Relaxed crystal structures

HfV26N27 (P-6m2), relaxed in r2SCAN:
{"group": "P-6m2", "cell": {"a": 8.234, "c": 7.943}, "sites": [["Hf", "1a", 0, 0, 0], ["V", "1c", "1/3", "2/3", 0], ["V", "1e", "2/3", "1/3", 0], ["V", "6l", 0.3383, 0.0007, 0], ["V", "2g", 0, 0, 0.3379], ["V", "2h", "1/3", "2/3", 0.3338], ["V", "2i", "2/3", "1/3", 0.3335], ["V", "12o", 0.3338, -0.0006, 0.3341], ["N", "6n", 0.1149, 0.8851, 0.1743], ["N", "6n", 0.4442, 0.5558, 0.1676], ["N", "6n", 0.7774, 0.2226, 0.1671], ["N", "3k", 0.112, 0.888, 0.5], ["N", "3k", 0.4443, 0.5557, 0.5], ["N", "3k", 0.7776, 0.2224, 0.5]]}

NbV26N27 (P-6m2), relaxed in r2SCAN:
{"group": "P-6m2", "cell": {"a": 8.216, "c": 7.932}, "sites": [["Nb", "1a", 0, 0, 0], ["V", "1c", "1/3", "2/3", 0], ["V", "1e", "2/3", "1/3", 0], ["V", "6l", 0.3366, 0.0005, 0], ["V", "2g", 0, 0, 0.3369], ["V", "2h", "1/3", "2/3", 0.3336], ["V", "2i", "2/3", "1/3", 0.3334], ["V", "12o", 0.334, -0.0001, 0.334], ["N", "6n", 0.1138, 0.8862, 0.1711], ["N", "6n", 0.4443, 0.5557, 0.1673], ["N", "6n", 0.7775, 0.2225, 0.167], ["N", "3k", 0.1117, 0.8883, 0.5], ["N", "3k", 0.4444, 0.5556, 0.5], ["N", "3k", 0.7776, 0.2224, 0.5]]}

TaV26N27 (P-6m2), relaxed in r2SCAN:
{"group": "P-6m2", "cell": {"a": 8.215, "c": 7.933}, "sites": [["Ta", "1a", 0, 0, 0], ["V", "1c", "1/3", "2/3", 0], ["V", "1e", "2/3", "1/3", 0], ["V", "6l", 0.337, 0.0009, 0], ["V", "2g", 0, 0, 0.3373], ["V", "2h", "1/3", "2/3", 0.3336], ["V", "2i", "2/3", "1/3", 0.3334], ["V", "12o", 0.3339, -0.0001, 0.3339], ["N", "6n", 0.1133, 0.8867, 0.1707], ["N", "6n", 0.4443, 0.5557, 0.1673], ["N", "6n", 0.7774, 0.2226, 0.1671], ["N", "3k", 0.1118, 0.8882, 0.5], ["N", "3k", 0.4444, 0.5556, 0.5], ["N", "3k", 0.7777, 0.2223, 0.5]]}

PtV26N27 (P-6m2), relaxed in r2SCAN:
{"group": "P-6m2", "cell": {"a": 8.225, "c": 7.921}, "sites": [["Pt", "1a", 0, 0, 0], ["V", "1c", "1/3", "2/3", 0], ["V", "1e", "2/3", "1/3", 0], ["V", "6l", 0.332, -0.0027, 0], ["V", "2g", 0, 0, 0.3326], ["V", "2h", "1/3", "2/3", 0.3335], ["V", "2i", "2/3", "1/3", 0.3337], ["V", "12o", 0.3344, -0.0003, 0.3342], ["N", "6n", 0.1199, 0.8801, 0.1789], ["N", "6n", 0.445, 0.555, 0.1654], ["N", "6n", 0.7778, 0.2222, 0.1663], ["N", "3k", 0.1106, 0.8894, 0.5], ["N", "3k", 0.4443, 0.5557, 0.5], ["N", "3k", 0.7776, 0.2224, 0.5]]}

LiV26N27 (P-6m2), relaxed in r2SCAN:
{"group": "P-6m2", "cell": {"a": 8.203, "c": 7.87}, "sites": [["Li", "1a", 0, 0, 0], ["V", "1c", "1/3", "2/3", 0], ["V", "1e", "2/3", "1/3", 0], ["V", "6l", 0.3318, -0.0026, 0], ["V", "2g", 0, 0, 0.3265], ["V", "2h", "1/3", "2/3", 0.3334], ["V", "2i", "2/3", "1/3", 0.3337], ["V", "12o", 0.3328, -0.0013, 0.3333], ["N", "6n", 0.1154, 0.8846, 0.172], ["N", "6n", 0.445, 0.555, 0.1655], ["N", "6n", 0.7782, 0.2218, 0.1654], ["N", "3k", 0.1104, 0.8896, 0.5], ["N", "3k", 0.4443, 0.5557, 0.5], ["N", "3k", 0.7778, 0.2222, 0.5]]}

RuV26N27 (P-6m2), relaxed in r2SCAN:
{"group": "P-6m2", "cell": {"a": 8.201, "c": 7.906}, "sites": [["Ru", "1a", 0, 0, 0], ["V", "1c", "1/3", "2/3", 0], ["V", "1e", "2/3", "1/3", 0], ["V", "6l", 0.3334, -0.001, 0], ["V", "2g", 0, 0, 0.3353], ["V", "2h", "1/3", "2/3", 0.333], ["V", "2i", "2/3", "1/3", 0.3336], ["V", "12o", 0.3339, 0.0008, 0.3336], ["N", "6n", 0.1141, 0.8859, 0.1694], ["N", "6n", 0.445, 0.555, 0.166], ["N", "6n", 0.7776, 0.2224, 0.1664], ["N", "3k", 0.1108, 0.8892, 0.5], ["N", "3k", 0.4444, 0.5556, 0.5], ["N", "3k", 0.7778, 0.2222, 0.5]]}

V27ON26 (P-6m2), no spin, relaxed in r2SCAN:
{"group": "P-6m2", "cell": {"a": 8.186, "c": 7.907}, "sites": [["O", "1a", 0, 0, 0], ["N", "1c", "1/3", "2/3", 0], ["N", "1e", "2/3", "1/3", 0], ["N", "6l", 0.3324, -0.0003, 0], ["N", "2g", 0, 0, 0.3322], ["N", "2h", "1/3", "2/3", 0.3334], ["N", "2i", "2/3", "1/3", 0.3333], ["N", "12o", 0.3334, -0.0003, 0.3332], ["V", "6n", 0.1123, 0.8877, 0.1687], ["V", "6n", 0.4445, 0.5555, 0.1666], ["V", "6n", 0.7779, 0.2221, 0.1667], ["V", "3k", 0.1111, 0.8889, 0.5], ["V", "3k", 0.4443, 0.5557, 0.5], ["V", "3k", 0.7778, 0.2222, 0.5]]}

RhV26N27 (P-6m2), relaxed in r2SCAN:
{"group": "P-6m2", "cell": {"a": 8.21, "c": 7.911}, "sites": [["Rh", "1a", 0, 0, 0], ["V", "1c", "1/3", "2/3", 0], ["V", "1e", "2/3", "1/3", 0], ["V", "6l", 0.3322, -0.0021, 0], ["V", "2g", 0, 0, 0.3331], ["V", "2h", "1/3", "2/3", 0.3332], ["V", "2i", "2/3", "1/3", 0.3336], ["V", "12o", 0.334, 0.0001, 0.3338], ["N", "6n", 0.1172, 0.8828, 0.1745], ["N", "6n", 0.445, 0.555, 0.1656], ["N", "6n", 0.7778, 0.2222, 0.1662], ["N", "3k", 0.1106, 0.8894, 0.5], ["N", "3k", 0.4443, 0.5557, 0.5], ["N", "3k", 0.7777, 0.2223, 0.5]]}

TaNbV25N27 (P-6m2), relaxed in r2SCAN:
{"group": "P-6m2", "cell": {"a": 8.246, "c": 7.963}, "sites": [["Nb", "1a", 0, 0, 0], ["Ta", "1c", "1/3", "2/3", 0], ["V", "1e", "2/3", "1/3", 0], ["V", "6l", 0.336, 0.0035, 0], ["V", "2g", 0, 0, 0.337], ["V", "2h", "1/3", "2/3", 0.3375], ["V", "2i", "2/3", "1/3", 0.3336], ["V", "12o", 0.334, 0.0006, 0.3345], ["N", "6n", 0.1134, 0.8866, 0.1716], ["N", "6n", 0.4464, 0.5536, 0.1711], ["N", "6n", 0.7773, 0.2227, 0.1676], ["N", "3k", 0.1116, 0.8884, 0.5], ["N", "3k", 0.445, 0.555, 0.5], ["N", "3k", 0.7776, 0.2224, 0.5]]}

TaNbV16N18 (P-6m2), relaxed in r2SCAN:
{"group": "P-6m2", "cell": {"a": 8.275, "c": 10.658}, "sites": [["Nb", "1a", 0, 0, 0], ["Ta", "1c", "1/3", "2/3", 0], ["V", "1e", "2/3", "1/3", 0], ["V", "6l", 0.3358, 0.0034, 0], ["V", "1b", 0, 0, 0.5], ["Nb", "1d", "1/3", "2/3", 0.5], ["Ta", "1f", "2/3", "1/3", 0.5], ["V", "6m", 0.6694, 0.67, 0.5], ["V", "2g", 0, 0, 0.2529], ["V", "2h", "1/3", "2/3", 0.2504], ["V", "2i", "2/3", "1/3", 0.2466], ["V", "12o", 0.3335, 0.0006, 0.25], ["N", "6n", 0.1132, 0.8868, 0.1285], ["N", "6n", 0.4466, 0.5534, 0.1276], ["N", "6n", 0.7776, 0.2224, 0.1248], ["N", "6n", 0.1109, 0.8891, 0.3751], ["N", "6n", 0.447, 0.553, 0.3721], ["N", "6n", 0.7796, 0.2204, 0.3719]]}

TaNbV16N18 (P-6m2), relaxed in PBEsol:
{"group": "P-6m2", "cell": {"a": 8.222, "c": 10.606}, "sites": [["Nb", "1a", 0, 0, 0], ["Ta", "1c", "1/3", "2/3", 0], ["V", "1e", "2/3", "1/3", 0], ["V", "6l", 0.3358, 0.0033, 0], ["V", "1b", 0, 0, 0.5], ["Nb", "1d", "1/3", "2/3", 0.5], ["Ta", "1f", "2/3", "1/3", 0.5], ["V", "6m", 0.6694, 0.6699, 0.5], ["V", "2g", 0, 0, 0.2527], ["V", "2h", "1/3", "2/3", 0.2505], ["V", "2i", "2/3", "1/3", 0.2469], ["V", "12o", 0.3335, 0.0007, 0.25], ["N", "6n", 0.1134, 0.8866, 0.1284], ["N", "6n", 0.4469, 0.5531, 0.1277], ["N", "6n", 0.7776, 0.2224, 0.1248], ["N", "6n", 0.1109, 0.8891, 0.3751], ["N", "6n", 0.4472, 0.5528, 0.3722], ["N", "6n", 0.7799, 0.2201, 0.3718]]}

TaNbV16N18 (Amm2), relaxed in r2SCAN:
{"group": "Amm2", "cell": {"a": 10.656, "b": 8.274, "c": 14.338}, "sites": [["Nb", "2a", 0, 0, 0.9965], ["Nb", "2a", 0, 0, 0.3364], ["V", "2a", 0, 0, 0.6676], ["Ta", "4d", 0, 0.1724, 0.1668], ["V", "4d", 0, 0.1647, 0.5001], ["V", "4d", 0, 0.1631, 0.833], ["V", "4c", 0.2547, 0, -0.0004], ["V", "4c", 0.2548, 0, 0.3339], ["V", "4c", 0.2522, 0, 0.6666], ["V", "8f", 0.2554, 0.1676, 0.1667], ["V", "8f", 0.2527, 0.1659, 0.5001], ["V", "8f", 0.2525, 0.1665, 0.8333], ["V", "2b", 0.5, 0, -0.0002], ["V", "2b", 0.5, 0, 0.3335], ["V", "2b", 0.5, 0, 0.6668], ["V", "4e", 0.5, 0.167, 0.1667], ["V", "4e", 0.5, 0.1666, 0.5], ["V", "4e", 0.5, 0.1664, 0.8334], ["N", "4c", 0.1337, 0, 0.1113], ["N", "4c", 0.1307, 0, 0.4474], ["N", "4c", 0.1266, 0, 0.7777], ["N", "8f", 0.1323, 0.1699, 0.2785], ["N", "8f", 0.1302, 0.163, 0.6102], ["N", "8f", 0.1302, 0.1705, 0.943], ["N", "4c", 0.3774, 0, 0.111], ["N", "4c", 0.3767, 0, 0.4448], ["N", "4c", 0.376, 0, 0.7778], ["N", "8f", 0.377, 0.1672, 0.278], ["N", "8f", 0.3767, 0.166, 0.611], ["N", "8f", 0.3765, 0.167, 0.9443]]}
